Relaxed structures: Cu2ZnGeS4

In Cu2ZnGeS4, one Ge atom in 4 was replaced by Nb or Pb. All runs used one cell of 32 atoms, in which the atoms and the lattice relaxed.

Nb substituting for Ge in Cu2ZnGeS4 (I-4), 1 in 4, spin-polarized, relaxed in r2SCAN (VASP):
{"group": "I-4", "cell": {"a": 7.509, "c": 21.244}, "sites": [["Cu", "4e", 0, 0, 0.2463], ["Cu", "4f", 0, 0.5, 0.5011], ["Cu", "8g", 0.2479, 0.7514, 0.6257], ["Ge", "2b", 0, 0, 0.5], ["Ge", "2c", 0, 0.5, 0.25], ["Ge", "2d", 0, 0.5, 0.75], ["Nb", "2a", 0, 0, 0], ["S", "8g", 0.0008, 0.2533, 0.9345], ["S", "8g", 0.0022, 0.743, 0.1876], ["S", "8g", 0.0042, 0.2459, 0.4389], ["S", "8g", 0.0069, 0.7499, 0.6911], ["Zn", "8g", 0.2425, 0.2459, 0.6268]]}

Nb substituting for Ge in Cu2ZnGeS4 (I-4), 1 in 4, spin-polarized, relaxed in PBEsol (VASP):
{"group": "I-4", "cell": {"a": 7.462, "c": 21.11}, "sites": [["Cu", "4e", 0, 0, 0.2472], ["Cu", "4f", 0, 0.5, 0.5001], ["Cu", "8g", 0.2488, 0.7508, 0.625], ["Ge", "2b", 0, 0, 0.5], ["Ge", "2c", 0, 0.5, 0.25], ["Ge", "2d", 0, 0.5, 0.75], ["Nb", "2a", 0, 0, 0], ["S", "8g", 0.0017, 0.2551, 0.9358], ["S", "8g", 0.0036, 0.7469, 0.1873], ["S", "8g", 0.0046, 0.2484, 0.4383], ["S", "8g", 0.008, 0.7515, 0.6901], ["Zn", "8g", 0.2439, 0.2471, 0.6267]]}

Pb substituting for Ge in Cu2ZnGeS4 (I-4), 1 in 4, relaxed in r2SCAN (VASP):
{"group": "I-4", "cell": {"a": 7.564, "c": 21.293}, "sites": [["Cu", "4e", 0, 0, 0.2447], ["Cu", "4f", 0, 0.5, 0.5014], ["Cu", "8g", 0.2435, 0.2445, 0.3722], ["Ge", "2b", 0, 0, 0.5], ["Ge", "2c", 0, 0.5, 0.25], ["Ge", "2d", 0, 0.5, 0.75], ["Pb", "2a", 0, 0, 0], ["S", "8g", 0.0027, 0.7411, 0.1873], ["S", "8g", 0.0029, 0.2457, 0.4389], ["S", "8g", 0.0042, 0.7518, 0.6927], ["S", "8g", 0.0053, 0.2707, 0.9299], ["Zn", "8g", 0.2427, 0.2457, 0.6272]]}

Pb substituting for Ge in Cu2ZnGeS4 (I-4), 1 in 4, relaxed in PBEsol (VASP):
{"group": "I-4", "cell": {"a": 7.511, "c": 21.187}, "sites": [["Cu", "4e", 0, 0, 0.2448], ["Cu", "4f", 0, 0.5, 0.5006], ["Cu", "8g", 0.2437, 0.2441, 0.3722], ["Ge", "2b", 0, 0, 0.5], ["Ge", "2c", 0, 0.5, 0.25], ["Ge", "2d", 0, 0.5, 0.75], ["Pb", "2a", 0, 0, 0], ["S", "8g", 0.004, 0.7438, 0.1869], ["S", "8g", 0.0044, 0.7544, 0.6923], ["S", "8g", 0.0046, 0.2484, 0.4385], ["S", "8g", 0.0061, 0.2727, 0.9299], ["Zn", "8g", 0.2437, 0.2454, 0.6269]]}
